Relaxed structures from a DFT study of Hf(OiPr)4 adsorbed on amorphous Al2O3 with 7.2 OH per nm²

They can include metastable forms and reference structures, such as a clean host or a free molecule. Learned potentials proposed many of the starting structures, and made any amorphous part.

A slab (Al72C12H56HfO126), relaxed in r2SCAN+rVV10 with the first 104 atoms held:
267
Lattice="14.9465 0 0 -0.4733 14.8365 0 0 0 36" pbc="T T F"
H 10.179 3.767 5
H 2.469 11.185 5
H 1.038 0.044 5.199
H 8.275 7.462 5.199
H 3.041 3.541 5.731
H 10.277 10.959 5.731
O 0.355 0.411 5.761
O 10.582 3.503 5.829
O 7.592 7.829 5.761
O 2.872 10.921 5.829
H 12.92 3.476 6.071
H 5.21 10.895 6.071
O 3.419 3.941 6.52
O 10.655 11.36 6.52
H 5.532 0.909 6.611
H 12.769 8.327 6.611
O 12.959 4.206 6.703
H 6.51 6.627 6.696
O 5.249 11.624 6.703
H 13.746 14.045 6.696
O 0.907 3.279 6.923
O 9.609 5.759 6.856
O 8.144 10.697 6.923
O 1.899 13.177 6.856
O 2.869 1.349 7.008
O 5.553 1.782 7.013
O 10.105 8.767 7.008
O 12.79 9.2 7.013
O 9.796 0.95 7.106
Al 0.861 1.464 7.097
Al 9.611 2.621 7.104
O 7.967 3.343 7.13
Al 11.228 4.802 7.081
O 2.086 8.368 7.106
Al 8.097 8.883 7.097
Al 1.901 10.039 7.104
O 0.257 10.761 7.13
Al 3.518 12.22 7.081
O 6.423 5.827 7.281
O 13.659 13.245 7.281
Al 8.091 5.105 7.485
Al 0.382 12.523 7.485
Al 4.02 2.601 7.626
O 11.853 6.381 7.639
Al 11.257 10.019 7.626
O 4.143 13.8 7.639
O 14.057 1.818 7.656
O 6.348 9.236 7.656
Al 2.06 4.405 7.78
Al 10.14 7.227 7.85
Al 9.296 11.824 7.78
Al 2.43 14.646 7.85
Al 14.329 3.701 7.858
Al 6.62 11.12 7.858
O 3.364 5.818 8.201
O 10.601 13.236 8.201
Al 6.812 2.434 8.336
O 10.482 3.667 8.326
Al 14.049 9.853 8.336
O 2.772 11.086 8.326
Al 10.332 0.011 8.432
O 1.192 0.202 8.424
Al 2.622 7.429 8.432
O 8.428 7.62 8.424
O 5.396 3.583 8.509
O 0.506 5.039 8.528
Al 5.085 5.312 8.5
O 12.633 11.001 8.509
O 7.743 12.458 8.528
Al 12.322 12.73 8.5
O 2.82 3.28 8.972
O 10.057 10.698 8.972
Al 12.64 7.015 9.114
Al 4.93 14.433 9.114
O 6.635 0.832 9.174
Al 13.199 1.683 9.16
O 8.344 5.219 9.245
O 13.872 8.251 9.174
Al 5.489 9.102 9.16
O 0.634 12.637 9.245
O 11.574 0.961 9.329
O 3.864 8.38 9.329
O 13.266 3.426 9.36
O 5.556 10.844 9.36
O 3.74 0.205 9.503
O 10.977 7.623 9.503
O 8.234 2.634 9.619
O 0.524 10.053 9.619
Al 7.493 6.851 9.739
O 1.411 7.275 9.674
Al -0.216 14.27 9.739
O 8.648 14.694 9.674
Al 9.451 3.925 9.782
Al 1.741 11.344 9.782
O 5.783 6.028 9.955
O 13.02 13.446 9.955
O 13.334 5.786 10.122
O 5.624 13.205 10.122
Al 0.323 5.853 10.183
Al 7.559 13.271 10.183
O 14.385 0.993 10.252
O 6.675 8.411 10.252
Al 7.978 1.094 10.604
Al 0.268 8.512 10.604
Al 2.659 3.535 10.646
Al 9.89 10.978 10.645
Al 12.508 4.33 10.701
Al 4.816 11.742 10.712
O 3.003 11.909 10.938
O 10.704 4.465 10.955
Al 2.927 0.389 11.083
Al 11.045 0.922 11.082
Al 10.178 7.833 11.088
Al 3.338 8.334 11.076
O 1.122 4.367 11.192
O 8.621 6.932 11.21
O 8.356 11.803 11.21
O 0.893 14.349 11.228
O 3.995 4.33 11.506
O 11.24 11.76 11.502
O 9.547 1.703 11.57
O 2.819 2.072 11.567
O 0.14 6.92 11.619
O 1.842 9.122 11.556
O 4.652 9.458 11.64
O 10.067 9.523 11.576
O 7.389 14.34 11.615
O 6.601 1.693 11.735
O 12.358 2.048 11.667
Al 5.18 5.748 11.687
Al 12.415 13.175 11.686
O 13.882 9.12 11.774
Al 13.951 1.247 11.896
Al 6.243 8.659 11.9
O 3.719 6.914 12.056
O 10.956 14.341 12.062
O 11.386 7.2 12.175
O 3.606 14.551 12.232
O 6.633 4.761 12.322
O 13.887 12.204 12.335
O 12.693 4.536 12.515
O 6.229 7.065 12.529
O 5.026 11.944 12.51
O 13.457 14.496 12.535
Al 7.815 6.288 12.707
Al 0.093 13.711 12.726
Al 5.403 0.768 12.753
Al 6.633 3.096 12.816
Al 10.828 4.871 12.813
Al 12.662 8.215 12.782
Al 13.887 10.54 12.826
Al 3.214 12.357 12.788
Al 0.676 3.846 12.872
Al 7.889 11.287 12.898
O 14.484 2.509 12.973
O 6.772 9.93 12.966
Al 10.893 10.841 13.041
Al 3.674 3.448 13.061
Al 9.479 2.053 13.315
O 9.097 5.159 13.338
Al 0.34 6.885 13.323
Al 1.789 9.501 13.294
Al 7.563 14.295 13.316
Al 4.831 10.248 13.4
O 1.442 12.641 13.382
O 5.046 2.435 13.491
Al 12.548 2.797 13.465
O 10.789 3.182 13.541
O 12.302 9.882 13.498
O 3.082 10.64 13.49
H 8.676 4.252 13.648
H 1.04 11.705 13.655
O 8.062 2.914 13.786
O 2.052 3.118 13.777
O 0.103 5.209 13.803
O 0.388 10.395 13.774
O 9.277 10.539 13.78
O 9.492 0.33 13.879
O 3.965 5.086 13.915
Al 3.503 6.999 13.928
O 13.626 7.227 13.921
O 8.564 7.466 13.915
O 1.783 7.771 13.859
O 11.178 12.501 13.91
O 7.35 12.637 13.878
Al 10.728 14.397 13.931
O 5.925 14.69 13.881
O 1.255 0.028 14.015
Al 13.154 5.45 14.091
O 4.575 8.539 14.138
O 12.292 1.101 14.181
O 11.376 5.775 14.339
Al 5.538 12.959 14.435
O 3.712 13.124 14.402
Al 8.707 9.068 14.647
Al 1.528 1.654 14.669
Al 2.179 13.945 14.811
O 13.104 3.805 14.945
H 4.017 5.048 14.887
Al 9.851 6.536 14.878
H 11.198 12.449 14.883
H 4.919 8.463 15.038
O 5.309 11.113 14.979
H 12.542 1.006 15.109
O 3.051 0.874 15.318
H 13.914 3.431 15.349
O 10.198 8.322 15.416
H 6.123 10.686 15.369
O 3.57 6.673 15.677
O 7.454 9.645 15.691
O 10.824 14.109 15.702
O 0.373 2.244 15.82
H 3.774 1.175 15.874
H 5.78 1.142 16.036
H 1.477 8.996 16.01
H 10.713 8.596 16.174
H 0.006 10.953 16.156
O 5.556 13.287 16.241
H 7.204 14.5 16.234
O 9.184 5.847 16.299
H 3.139 7.261 16.295
H 10.165 14.507 16.27
O 1.96 13.181 16.371
H 9.302 4.919 16.492
H 1.3 12.507 16.539
H 0.227 1.781 16.645
H 7.318 9.42 16.613
O 2.585 10.521 16.783
C 1.525 9.616 16.918
Hf 4.016 11.833 16.889
C 6.342 14.295 16.885
C 6.008 0.739 17.026
C 0.201 10.357 17.05
H 14.319 9.653 17.155
H 5.091 0.526 17.582
H 6.57 1.5 17.571
O 5.356 10.65 17.713
H 0.219 10.997 17.938
H 1.004 7.905 18.139
H 2.746 8.241 18.066
C 1.756 8.696 18.109
H 7.413 12.858 18.072
C 6.859 13.786 18.216
H 2.684 0.068 18.35
H 7.881 10.635 18.434
H 7.324 8.945 18.559
O 3.712 12.742 18.571
H 7.523 14.524 18.672
H 6.027 13.593 18.895
H 1.696 9.266 19.04
C 7.255 9.945 19.003
C 5.807 10.416 19.029
H 4.955 8.444 19.186
H 1.768 12.623 19.202
C 2.476 14.636 19.374
C 2.705 13.136 19.473
H 5.753 11.361 19.589
H 3.859 0.335 19.66
C 4.921 9.395 19.722
H 3.889 9.742 19.741
H 2.143 0.113 20.041
H 7.658 9.874 20.016
H 5.252 9.227 20.75
H 3.26 11.644 20.936
C 3.1 12.722 20.882
H 4.03 13.22 21.167
H 2.325 12.995 21.601

A slab (Al72C12H56HfO126), relaxed in r2SCAN+rVV10 with the first 104 atoms held:
267
Lattice="14.9465 0 0 -0.4733 14.8365 0 0 0 36" pbc="T T F"
H 10.179 3.767 5
H 2.469 11.185 5
H 1.038 0.044 5.199
H 8.275 7.462 5.199
H 3.041 3.541 5.731
H 10.277 10.959 5.731
O 0.355 0.411 5.761
O 10.582 3.503 5.829
O 7.592 7.829 5.761
O 2.872 10.921 5.829
H 12.92 3.476 6.071
H 5.21 10.895 6.071
O 3.419 3.941 6.52
O 10.655 11.36 6.52
H 5.532 0.909 6.611
H 12.769 8.327 6.611
O 12.959 4.206 6.703
H 6.51 6.627 6.696
O 5.249 11.624 6.703
H 13.746 14.045 6.696
O 0.907 3.279 6.923
O 9.609 5.759 6.856
O 8.144 10.697 6.923
O 1.899 13.177 6.856
O 2.869 1.349 7.008
O 5.553 1.782 7.013
O 10.105 8.767 7.008
O 12.79 9.2 7.013
O 9.796 0.95 7.106
Al 0.861 1.464 7.097
Al 9.611 2.621 7.104
O 7.967 3.343 7.13
Al 11.228 4.802 7.081
O 2.086 8.368 7.106
Al 8.097 8.883 7.097
Al 1.901 10.039 7.104
O 0.257 10.761 7.13
Al 3.518 12.22 7.081
O 6.423 5.827 7.281
O 13.659 13.245 7.281
Al 8.091 5.105 7.485
Al 0.382 12.523 7.485
Al 4.02 2.601 7.626
O 11.853 6.381 7.639
Al 11.257 10.019 7.626
O 4.143 13.8 7.639
O 14.057 1.818 7.656
O 6.348 9.236 7.656
Al 2.06 4.405 7.78
Al 10.14 7.227 7.85
Al 9.296 11.824 7.78
Al 2.43 14.646 7.85
Al 14.329 3.701 7.858
Al 6.62 11.12 7.858
O 3.364 5.818 8.201
O 10.601 13.236 8.201
Al 6.812 2.434 8.336
O 10.482 3.667 8.326
Al 14.049 9.853 8.336
O 2.772 11.086 8.326
Al 10.332 0.011 8.432
O 1.192 0.202 8.424
Al 2.622 7.429 8.432
O 8.428 7.62 8.424
O 5.396 3.583 8.509
O 0.506 5.039 8.528
Al 5.085 5.312 8.5
O 12.633 11.001 8.509
O 7.743 12.458 8.528
Al 12.322 12.73 8.5
O 2.82 3.28 8.972
O 10.057 10.698 8.972
Al 12.64 7.015 9.114
Al 4.93 14.433 9.114
O 6.635 0.832 9.174
Al 13.199 1.683 9.16
O 8.344 5.219 9.245
O 13.872 8.251 9.174
Al 5.489 9.102 9.16
O 0.634 12.637 9.245
O 11.574 0.961 9.329
O 3.864 8.38 9.329
O 13.266 3.426 9.36
O 5.556 10.844 9.36
O 3.74 0.205 9.503
O 10.977 7.623 9.503
O 8.234 2.634 9.619
O 0.524 10.053 9.619
Al 7.493 6.851 9.739
O 1.411 7.275 9.674
Al -0.216 14.27 9.739
O 8.648 14.694 9.674
Al 9.451 3.925 9.782
Al 1.741 11.344 9.782
O 5.783 6.028 9.955
O 13.02 13.446 9.955
O 13.334 5.786 10.122
O 5.624 13.205 10.122
Al 0.323 5.853 10.183
Al 7.559 13.271 10.183
O 14.385 0.993 10.252
O 6.675 8.411 10.252
Al 7.978 1.094 10.604
Al 0.268 8.512 10.604
Al 2.664 3.558 10.645
Al 12.509 4.336 10.699
Al 9.88 10.934 10.657
Al 4.806 11.747 10.701
O 10.703 4.458 10.959
O 3.001 11.881 10.954
Al 2.941 0.416 11.088
Al 11.04 0.916 11.076
Al 10.143 7.81 11.073
Al 3.356 8.344 11.088
O 1.125 4.375 11.196
O 8.608 6.88 11.207
O 8.362 11.825 11.183
O 0.908 14.36 11.215
O 4.002 4.343 11.513
O 9.857 9.457 11.513
O 11.219 11.739 11.535
O 9.549 1.713 11.559
O 2.819 2.104 11.581
O 0.147 6.923 11.618
O 1.852 9.121 11.568
O 7.371 14.348 11.613
O 12.354 2.014 11.69
Al 5.189 5.758 11.69
O 4.674 9.463 11.677
Al 12.423 13.169 11.7
O 6.638 1.7 11.777
O 13.873 9.113 11.764
Al 13.961 1.238 11.894
Al 6.28 8.669 11.901
O 3.73 6.924 12.07
O 10.944 14.331 12.056
O 11.364 7.222 12.179
O 3.665 14.611 12.185
O 6.639 4.777 12.338
O 13.904 12.193 12.298
O 12.696 4.524 12.505
O 6.237 7.079 12.541
O 5.001 11.952 12.513
O 13.465 14.49 12.539
Al 7.822 6.294 12.72
Al 0.114 13.716 12.716
Al 5.419 0.792 12.788
Al 6.64 3.117 12.838
Al 10.836 4.853 12.817
Al 12.643 8.228 12.782
Al 13.908 10.536 12.802
Al 3.139 12.293 12.81
Al 0.679 3.839 12.877
Al 7.948 11.275 12.852
O 14.48 2.508 12.956
O 6.815 9.935 12.971
Al 3.661 3.433 13.057
Al 10.987 11.029 13.167
Al 9.472 2.068 13.297
Al 0.333 6.888 13.322
Al 1.787 9.478 13.311
O 1.411 12.593 13.343
Al 7.568 14.303 13.312
O 9.11 5.172 13.37
O 5.057 2.457 13.503
Al 12.555 2.761 13.476
O 10.798 3.168 13.547
O 12.309 9.916 13.481
Al 4.858 10.212 13.464
O 3.098 10.603 13.539
H 8.684 4.262 13.683
H 0.995 11.683 13.656
O 9.485 0.35 13.85
O 8.073 2.94 13.805
O 2.045 3.118 13.801
O 0.105 5.21 13.8
O 0.378 10.352 13.786
O 9.359 10.625 13.781
O 7.357 12.628 13.798
O 3.94 5.086 13.925
Al 3.502 6.983 13.936
O 13.616 7.227 13.909
O 8.592 7.495 13.907
O 1.785 7.755 13.882
O 11.418 12.631 13.948
Al 10.751 14.416 13.909
O 5.916 14.639 13.921
O 1.322 0.041 13.95
Al 13.166 5.435 14.077
Al 5.466 12.856 14.095
O 4.596 8.522 14.186
O 12.291 1.073 14.261
O 11.396 5.75 14.334
O 3.693 13.176 14.345
Al 8.833 9.101 14.606
Al 1.509 1.642 14.681
Al 9.888 6.549 14.85
O 13.126 3.789 14.929
H 3.97 5.037 14.897
O 5.425 11.211 14.947
H 11.762 12.483 14.912
Al 2.178 13.956 14.868
H 4.828 8.428 15.119
H 12.498 1.077 15.232
H 13.947 3.401 15.31
O 10.336 8.331 15.314
H 6.247 10.838 15.33
O 3.041 0.903 15.362
O 3.587 6.705 15.705
H 12.565 10.398 15.736
O 10.442 14.149 15.696
O 0.308 2.188 15.799
O 7.69 9.678 15.785
H 9.685 14.678 15.963
H 3.556 1.169 16.124
H 10.851 8.609 16.073
H 10.969 2.703 16.218
H -0.204 11.442 16.206
H 14.712 1.549 16.28
O 9.221 5.939 16.31
H 2.936 7.114 16.273
O 12.235 12.317 16.337
O 1.548 13.275 16.315
H 9.275 5.008 16.521
H 7.463 9.091 16.508
C 12.69 10.994 16.648
H 1.85 12.41 16.59
H 8.097 13.013 16.715
O 12.809 0.899 16.994
C 14.16 10.995 17.01
H 7.799 14.734 17.078
H 14.51 9.971 17.163
C 11.062 2.563 17.297
H 13.176 2.883 17.329
H 10.761 10.418 17.449
C 7.767 13.718 17.484
Hf 11.681 13.882 17.504
H 10.33 1.824 17.639
C 12.469 2.122 17.672
C 11.815 10.395 17.741
H 6.727 13.495 17.734
H 10.83 3.517 17.777
H 14.331 11.571 17.919
H 12.105 9.361 17.951
O 9.984 13.919 18.419
H 8.861 11.459 18.563
H 11.92 10.962 18.671
H 0.524 13.625 18.699
C 8.649 13.596 18.723
O 12.858 13.468 18.97
C 12.623 1.962 19.175
C 8.577 12.198 19.316
H 13.63 1.627 19.424
H 8.301 14.319 19.474
H 11.909 1.23 19.566
H 0.484 0.153 19.698
H 12.438 2.914 19.677
H 7.564 11.971 19.654
C 0.153 13.907 19.687
H 13.961 12.121 20.019
C 13.783 13.208 19.991
H 9.256 12.113 20.165
H 0.907 13.654 20.435
C 13.197 13.627 21.331
H 13.022 14.705 21.341
H 12.245 13.124 21.505
H 13.878 13.379 22.147

A slab (Al72C12H56HfO126), relaxed in r2SCAN+rVV10 with the first 104 atoms held:
267
Lattice="14.9465 0 0 -0.4733 14.8365 0 0 0 36" pbc="T T F"
H 10.179 3.767 5
H 2.469 11.185 5
H 1.038 0.044 5.199
H 8.275 7.462 5.199
H 3.041 3.541 5.731
H 10.277 10.959 5.731
O 0.355 0.411 5.761
O 10.582 3.503 5.829
O 7.592 7.829 5.761
O 2.872 10.921 5.829
H 12.92 3.476 6.071
H 5.21 10.895 6.071
O 3.419 3.941 6.52
O 10.655 11.36 6.52
H 5.532 0.909 6.611
H 12.769 8.327 6.611
O 12.959 4.206 6.703
H 6.51 6.627 6.696
O 5.249 11.624 6.703
H 13.746 14.045 6.696
O 0.907 3.279 6.923
O 9.609 5.759 6.856
O 8.144 10.697 6.923
O 1.899 13.177 6.856
O 2.869 1.349 7.008
O 5.553 1.782 7.013
O 10.105 8.767 7.008
O 12.79 9.2 7.013
O 9.796 0.95 7.106
Al 0.861 1.464 7.097
Al 9.611 2.621 7.104
O 7.967 3.343 7.13
Al 11.228 4.802 7.081
O 2.086 8.368 7.106
Al 8.097 8.883 7.097
Al 1.901 10.039 7.104
O 0.257 10.761 7.13
Al 3.518 12.22 7.081
O 6.423 5.827 7.281
O 13.659 13.245 7.281
Al 8.091 5.105 7.485
Al 0.382 12.523 7.485
Al 4.02 2.601 7.626
O 11.853 6.381 7.639
Al 11.257 10.019 7.626
O 4.143 13.8 7.639
O 14.057 1.818 7.656
O 6.348 9.236 7.656
Al 2.06 4.405 7.78
Al 10.14 7.227 7.85
Al 9.296 11.824 7.78
Al 2.43 14.646 7.85
Al 14.329 3.701 7.858
Al 6.62 11.12 7.858
O 3.364 5.818 8.201
O 10.601 13.236 8.201
Al 6.812 2.434 8.336
O 10.482 3.667 8.326
Al 14.049 9.853 8.336
O 2.772 11.086 8.326
Al 10.332 0.011 8.432
O 1.192 0.202 8.424
Al 2.622 7.429 8.432
O 8.428 7.62 8.424
O 5.396 3.583 8.509
O 0.506 5.039 8.528
Al 5.085 5.312 8.5
O 12.633 11.001 8.509
O 7.743 12.458 8.528
Al 12.322 12.73 8.5
O 2.82 3.28 8.972
O 10.057 10.698 8.972
Al 12.64 7.015 9.114
Al 4.93 14.433 9.114
O 6.635 0.832 9.174
Al 13.199 1.683 9.16
O 8.344 5.219 9.245
O 13.872 8.251 9.174
Al 5.489 9.102 9.16
O 0.634 12.637 9.245
O 11.574 0.961 9.329
O 3.864 8.38 9.329
O 13.266 3.426 9.36
O 5.556 10.844 9.36
O 3.74 0.205 9.503
O 10.977 7.623 9.503
O 8.234 2.634 9.619
O 0.524 10.053 9.619
Al 7.493 6.851 9.739
O 1.411 7.275 9.674
Al -0.216 14.27 9.739
O 8.648 14.694 9.674
Al 9.451 3.925 9.782
Al 1.741 11.344 9.782
O 5.783 6.028 9.955
O 13.02 13.446 9.955
O 13.334 5.786 10.122
O 5.624 13.205 10.122
Al 0.323 5.853 10.183
Al 7.559 13.271 10.183
O 14.385 0.993 10.252
O 6.675 8.411 10.252
Al 7.978 1.094 10.604
Al 0.268 8.512 10.604
Al 2.663 3.554 10.643
Al 12.507 4.333 10.698
Al 9.867 10.918 10.665
Al 4.813 11.746 10.7
O 10.699 4.449 10.97
O 3.008 11.88 10.953
Al 2.945 0.411 11.086
Al 11.04 0.926 11.07
Al 10.109 7.817 11.06
Al 3.365 8.346 11.091
O 1.12 4.368 11.195
O 8.603 6.833 11.206
O 8.367 11.857 11.176
O 0.913 14.364 11.21
O 9.633 9.422 11.44
O 4.001 4.342 11.509
O 11.221 11.698 11.546
O 9.544 1.714 11.563
O 2.832 2.1 11.583
O 0.147 6.922 11.617
O 1.859 9.123 11.569
O 7.365 14.356 11.613
O 12.358 2.035 11.682
Al 5.19 5.758 11.69
O 4.691 9.456 11.685
Al 12.407 13.165 11.724
O 6.621 1.701 11.766
O 13.895 9.126 11.783
Al 13.955 1.241 11.892
Al 6.309 8.668 11.902
O 10.945 14.347 12.033
O 3.727 6.921 12.072
O 11.351 7.319 12.181
O 3.659 14.59 12.192
O 13.933 12.205 12.279
O 6.624 4.764 12.356
O 12.688 4.514 12.51
O 6.24 7.076 12.54
O 5.014 11.953 12.514
O 13.471 14.496 12.538
Al 7.818 6.275 12.72
Al 0.114 13.711 12.699
Al 5.426 0.771 12.778
Al 6.631 3.101 12.845
Al 10.811 4.799 12.829
Al 12.638 8.279 12.798
Al 13.93 10.558 12.806
Al 7.978 11.268 12.828
Al 3.162 12.304 12.804
Al 0.672 3.85 12.875
O 14.485 2.5 12.982
Al 3.664 3.426 13.045
O 6.841 9.931 12.976
Al 9.464 2.041 13.303
Al 0.322 6.902 13.321
Al 1.795 9.488 13.309
Al 11.05 11.162 13.259
O 1.435 12.609 13.339
Al 7.585 14.284 13.306
O 9.092 5.137 13.376
O 5.047 2.434 13.513
Al 12.563 2.772 13.479
O 12.334 9.969 13.5
Al 4.865 10.203 13.457
O 3.109 10.609 13.534
O 10.798 3.127 13.566
H 8.667 4.242 13.702
H 1.021 11.697 13.663
O 8.058 2.894 13.818
O 2.042 3.124 13.788
O 0.092 5.219 13.796
O 0.397 10.38 13.801
O 9.407 10.652 13.76
O 7.375 12.612 13.793
O 1.304 0.034 13.946
O 9.514 0.323 13.853
O 3.937 5.078 13.923
Al 3.496 6.98 13.933
O 13.605 7.242 13.91
O 8.598 7.484 13.897
O 1.777 7.763 13.883
O 11.508 12.718 13.943
Al 10.796 14.372 13.911
O 5.931 14.629 13.916
Al 13.152 5.452 14.064
Al 5.486 12.84 14.111
O 12.338 1.06 14.244
O 4.59 8.514 14.19
O 11.379 5.748 14.301
O 3.71 13.171 14.363
Al 8.861 9.113 14.547
Al 1.513 1.638 14.642
Al 9.9 6.575 14.84
Al 2.166 13.932 14.839
O 13.103 3.809 14.941
H 3.957 5.029 14.895
O 5.435 11.184 14.942
H 12.949 0.905 14.976
H 4.807 8.432 15.127
O 3.024 0.887 15.345
O 10.37 8.354 15.256
H 6.262 10.805 15.309
H 13.904 3.43 15.355
H 12.021 12.515 15.378
O 3.56 6.693 15.703
O 7.723 9.677 15.745
H 12.684 9.859 15.742
O 0.284 2.15 15.764
O 10.404 14.201 15.759
H 3.739 1.237 15.875
H 14.118 11.887 15.887
H 9.642 14.781 15.87
H 10.885 8.651 16.009
O 9.249 5.988 16.318
H 2.907 7.115 16.259
O 1.475 13.228 16.253
H 7.48 9.056 16.435
O 12.203 12.445 16.385
H 7.097 12.776 16.421
H 8.332 0.318 16.552
H 0.244 1.769 16.642
H 9.399 5.087 16.597
H 1.869 12.422 16.585
C 13.07 10.186 16.708
C 13.404 11.663 16.686
H 5.747 13.932 16.662
H 13.975 9.609 16.912
C 6.642 13.489 17.113
H 12.34 9.992 17.495
C 7.65 14.572 17.471
H 13.159 1.721 17.724
Hf 10.617 13.245 17.662
H 9.531 9.022 17.815
O 8.84 13.988 17.931
C 13.965 12.141 18.003
H 6.334 12.939 18.005
H 14.218 13.198 17.961
H 6.67 1.182 18.158
H -0.07 11.585 18.226
H 7.778 10.811 18.279
C 7.581 0.698 18.515
H 14.444 0.758 18.497
O 10.357 11.49 18.451
C 13.587 1.411 18.681
H 8.316 1.469 18.744
H 10.882 1.858 18.798
C 9.909 9.159 18.831
H 13.251 11.966 18.812
O 11.696 14.332 18.805
H 10.973 8.917 18.851
H 13.933 2.302 19.209
C 9.661 10.588 19.286
C 8.178 10.916 19.291
H 7.352 0.154 19.434
C 12.534 0.668 19.491
H 9.391 8.45 19.478
H 8.012 11.943 19.617
C 11.31 1.529 19.749
H 7.635 10.241 19.956
H 10.55 0.961 20.286
H 11.571 2.412 20.335
H 10.057 10.706 20.305
H 12.972 0.367 20.453
